Relaxed structures from a DFT study of one Ir atom on free-standing monolayer 1H-WS2 with two neighbouring S vacancies in the upper face

They can include metastable forms and reference structures, such as a clean host or a free molecule. Learned potentials proposed many of the starting structures, and made any amorphous part.

A slab (IrS52W27, net moment 1 μB), relaxed in r2SCAN+rVV10:
80
Lattice="14.2655 8.2362 0 -14.2655 8.2362 0 0 0 17" pbc="T T F"
S 0.799 15.123 5.731
S -0.822 1.44 7.831
Ir 0.838 15.026 7.836
S 2.421 1.453 7.998
S -2.396 4.144 8.029
S 0.823 4.132 8.034
S -10.257 6.9 8.022
S 11.884 6.877 7.96
S 10.303 9.636 8.035
S -0.807 12.267 8.013
S 2.392 12.276 8.018
S -5.545 4.125 8.1
S 3.994 4.13 8.137
S -7.115 6.882 8.115
S -3.965 6.875 8.119
S -0.784 6.878 8.096
S 2.401 6.851 8.129
S 5.571 6.855 8.149
S 8.73 6.869 8.109
S -8.704 9.639 8.136
S -5.544 9.621 8.143
S -2.383 9.593 8.118
S 0.803 9.577 8.114
S 3.987 9.576 8.118
S 7.15 9.602 8.116
S -3.961 12.349 8.1
S 5.576 12.34 8.083
S -7.118 12.361 8.149
W 13.525 7.89 9.328
W 0.696 2.246 9.502
W -2.299 2.285 9.516
W -11.895 7.861 9.471
W 0.772 13.184 9.499
W -0.784 5.009 9.608
W 10.378 7.809 9.605
W -2.313 13.298 9.582
W 3.947 13.28 9.583
W 3.94 2.298 9.68
W -7.127 5.041 9.662
W -3.951 5.025 9.655
W 2.379 5.009 9.674
W 5.565 5.034 9.716
W -8.72 7.786 9.665
W -5.54 7.782 9.695
W -2.369 7.768 9.68
W 0.803 7.76 9.679
W 3.979 7.767 9.703
W 7.168 7.786 9.693
W -7.125 10.533 9.711
W -3.942 10.534 9.689
W -0.788 10.509 9.667
W 2.397 10.507 9.662
W 5.562 10.522 9.671
W 8.751 10.531 9.655
W -5.511 13.287 9.685
S 2.188 1.3 11.142
S -10.422 6.885 11.13
S -2.11 15.243 11.072
S -2.318 4.038 11.157
S 0.732 3.997 11.158
S -5.532 4.116 11.224
S -3.946 6.84 11.243
S -0.783 6.813 11.219
S -7.147 6.861 11.24
S 8.817 6.901 11.221
S -8.748 9.601 11.249
S -2.359 9.605 11.246
S 0.806 9.605 11.232
S 3.976 9.618 11.246
S 7.173 9.627 11.238
S 10.45 9.622 11.153
S -3.876 12.412 11.211
S -0.75 12.418 11.178
S 2.346 12.416 11.152
S 5.514 12.385 11.194
S 3.946 4.103 11.261
S 2.374 6.832 11.251
S 5.58 6.872 11.269
S -5.527 9.617 11.263
S -7.094 12.37 11.269

A slab (IrS52W27, net moment 3 μB), relaxed in r2SCAN+rVV10:
80
Lattice="14.2655 8.2362 0 -14.2655 8.2362 0 0 0 17" pbc="T T F"
S 0.804 15.077 6.791
S -0.821 1.363 6.902
S 0.79 4.147 6.946
S -11.864 9.579 6.936
S -0.787 12.338 6.942
S 2.367 12.33 6.934
S -2.399 15.084 6.903
S -5.553 4.116 7.018
S -2.396 4.111 6.984
S 3.966 4.101 7.014
S -10.303 6.871 6.95
S -7.142 6.867 7.021
S -3.975 6.864 7.026
S -0.807 6.872 7.004
S 2.381 6.864 7.01
S 5.55 6.852 7.03
S 8.719 6.86 7.02
S -8.72 9.61 7.024
S -5.557 9.605 7.034
S -2.387 9.608 7.013
S 0.787 9.599 6.998
S 3.962 9.597 7.009
S 7.134 9.597 7.019
S 10.295 9.619 6.985
S -7.137 12.347 7.033
S -3.972 12.343 7.006
S 5.557 12.34 6.993
W 0.781 2.267 8.446
W -11.971 7.697 8.447
W 0.807 13.34 8.433
W -0.724 15.957 8.383
W -2.368 2.268 8.537
W -0.802 5.02 8.543
W 10.34 7.794 8.547
W -2.345 13.283 8.518
W 3.934 13.27 8.513
W -7.147 5.031 8.574
W -3.964 5.024 8.577
W 2.368 5.019 8.555
W 5.54 5.021 8.592
W -8.75 7.773 8.57
W -5.56 7.774 8.594
W -2.383 7.781 8.581
W 0.787 7.775 8.567
W 3.958 7.775 8.582
W 7.139 7.774 8.588
W -10.329 10.493 8.566
W -7.142 10.518 8.597
W -3.959 10.527 8.584
W -0.785 10.536 8.554
W 2.365 10.533 8.551
W 5.541 10.521 8.571
W 8.721 10.519 8.577
W -5.538 13.268 8.582
S -5.556 4.114 10.139
S -2.353 4.073 10.115
S 0.761 4.053 10.072
S 3.93 4.087 10.135
S -10.422 6.844 10.075
S -0.794 6.845 10.126
S 2.365 6.846 10.131
S -7.168 6.857 10.143
S -3.963 6.854 10.148
S 8.76 6.872 10.13
S -12.029 9.479 10.056
S -8.755 9.592 10.145
S -2.361 9.626 10.138
S 0.79 9.62 10.123
S 3.944 9.624 10.131
S 7.132 9.611 10.142
S 10.352 9.603 10.12
S -3.918 12.38 10.122
S -0.728 12.444 10.06
S 2.323 12.432 10.065
S 5.506 12.366 10.114
S -2.236 15.144 10.056
Ir -0.62 1.146 10.209
S 5.545 6.859 10.151
S -5.547 9.609 10.155
S -7.129 12.354 10.154

A slab (IrS52W27, net moment 3 μB), relaxed in r2SCAN+rVV10:
80
Lattice="14.2655 8.2362 0 -14.2655 8.2362 0 0 0 17" pbc="T T F"
S -0.81 1.647 6.722
S 2.505 12.275 6.938
S 0.817 4.18 7.012
S -2.44 4.272 6.964
S 10.249 9.669 6.967
S -0.849 12.301 7.034
S -2.505 15.02 6.96
S 2.354 1.373 7.064
S 3.957 4.105 7.12
S 7.116 4.111 7.142
S -5.565 4.173 7.07
S 5.535 6.837 7.107
S -10.31 6.878 7.074
S -7.145 6.905 7.122
S -3.991 6.939 7.115
S -0.812 6.933 7.076
S 2.375 6.864 7.096
S 8.655 6.852 7.056
S -8.743 9.621 7.144
S -2.379 9.638 7.143
S 0.775 9.603 7.091
S 4.001 9.561 7.065
S 7.129 9.611 7.065
S -3.983 12.344 7.118
S 5.581 12.362 7.076
S -5.567 9.638 7.156
S 0.631 15.15 7.309
Ir 12.996 8.28 8.243
W -2.314 2.434 8.433
W 0.675 2.331 8.482
W 10.272 7.798 8.539
W 0.877 13.071 8.478
W -3.974 5.079 8.634
W -0.812 5.064 8.579
W -11.897 7.791 8.639
W 7.124 7.788 8.647
W 2.419 10.484 8.606
W 5.56 10.519 8.634
W 8.723 10.562 8.599
W 3.964 13.26 8.606
W 3.903 2.284 8.678
W 2.355 5.032 8.651
W 5.527 5.03 8.692
W -7.13 5.056 8.656
W 8.716 5.058 8.677
W -8.748 7.778 8.683
W -5.567 7.805 8.705
W -2.385 7.806 8.685
W 0.789 7.784 8.655
W 3.963 7.766 8.662
W -7.161 10.532 8.717
W -3.967 10.549 8.711
W -0.772 10.557 8.68
W -2.376 13.244 8.663
W 0.025 15.021 9.7
S -2.34 4.096 10.136
S 0.697 4.051 10.143
S 11.908 6.958 10.142
S 10.419 9.666 10.065
S 2.405 12.321 10.145
S 2.167 1.353 10.18
S -5.536 4.123 10.199
S 3.912 4.109 10.243
S -10.385 6.836 10.216
S -0.791 6.847 10.206
S -3.965 6.872 10.244
S 2.36 6.851 10.224
S 5.548 6.874 10.234
S 8.746 6.927 10.191
S 0.83 9.616 10.209
S 3.983 9.603 10.206
S 7.166 9.633 10.192
S 5.541 12.356 10.191
S 7.126 4.145 10.257
S -7.162 6.864 10.25
S -8.782 9.603 10.258
S -5.562 9.629 10.278
S -2.354 9.64 10.258
S -3.961 12.393 10.253
S -0.717 12.514 10.278

A slab (IrS52W27, net moment 3 μB), relaxed in r2SCAN+rVV10:
80
Lattice="14.2655 8.2362 0 -14.2655 8.2362 0 0 0 17" pbc="T T F"
S -0.826 1.76 6.522
S 2.373 1.399 6.926
S -2.451 4.237 6.92
S 0.838 4.23 6.911
S 0.794 15.024 6.884
S -5.569 4.127 7.05
S -10.318 6.872 7.005
S -0.813 6.946 7.006
S 2.398 6.901 7.044
S 10.291 9.574 7.014
S 2.435 12.306 6.951
S 3.979 4.133 7.054
S 7.139 4.131 7.123
S -7.162 6.884 7.076
S -4.007 6.916 7.062
S 5.573 6.863 7.098
S 8.75 6.866 7.139
S -8.739 9.624 7.078
S -5.577 9.634 7.111
S -2.405 9.637 7.094
S 0.773 9.629 7.059
S 3.995 9.597 7.059
S 7.153 9.602 7.083
S -0.879 12.32 7.066
S -3.965 12.377 7.143
S 5.559 12.354 7.052
S -2.381 15.091 7.115
Ir 13.6 8.207 8.065
W 0.674 2.341 8.341
W -2.286 2.373 8.366
W -0.803 5.066 8.492
W -11.994 7.765 8.483
W 0.79 13.178 8.496
W 3.891 2.29 8.588
W -7.145 5.044 8.624
W 2.368 5.05 8.578
W -3.98 5.059 8.587
W -8.78 7.784 8.619
W -2.396 7.792 8.623
W 0.787 7.79 8.6
W 3.969 7.785 8.637
W 2.391 10.521 8.593
W 5.56 10.532 8.63
W 8.757 10.538 8.614
W 3.934 13.281 8.572
W 5.531 5.035 8.66
W 8.718 5.038 8.705
W -5.583 7.79 8.652
W 7.146 7.79 8.669
W 10.366 7.79 8.677
W -7.173 10.529 8.672
W -3.983 10.526 8.682
W -0.803 10.528 8.653
W -2.386 13.247 8.752
W -0.237 15.09 9.82
S 2.127 1.335 10.033
S 0.712 4.043 10.031
S -2.315 4.074 10.049
S -0.794 6.832 10.137
S -10.471 6.884 10.119
S 10.491 9.683 10.094
S 2.36 12.381 10.124
S -5.533 4.129 10.175
S 3.894 4.097 10.177
S 7.096 4.119 10.243
S -7.193 6.868 10.196
S -3.972 6.856 10.187
S 2.355 6.854 10.17
S 5.537 6.872 10.219
S 8.733 6.903 10.235
S -8.82 9.604 10.19
S -5.588 9.601 10.234
S -2.378 9.594 10.221
S 0.815 9.602 10.177
S 3.964 9.625 10.187
S 7.171 9.643 10.201
S 5.515 12.381 10.168
S -3.992 12.316 10.277
S -0.724 12.378 10.265
S -2.513 14.989 10.478
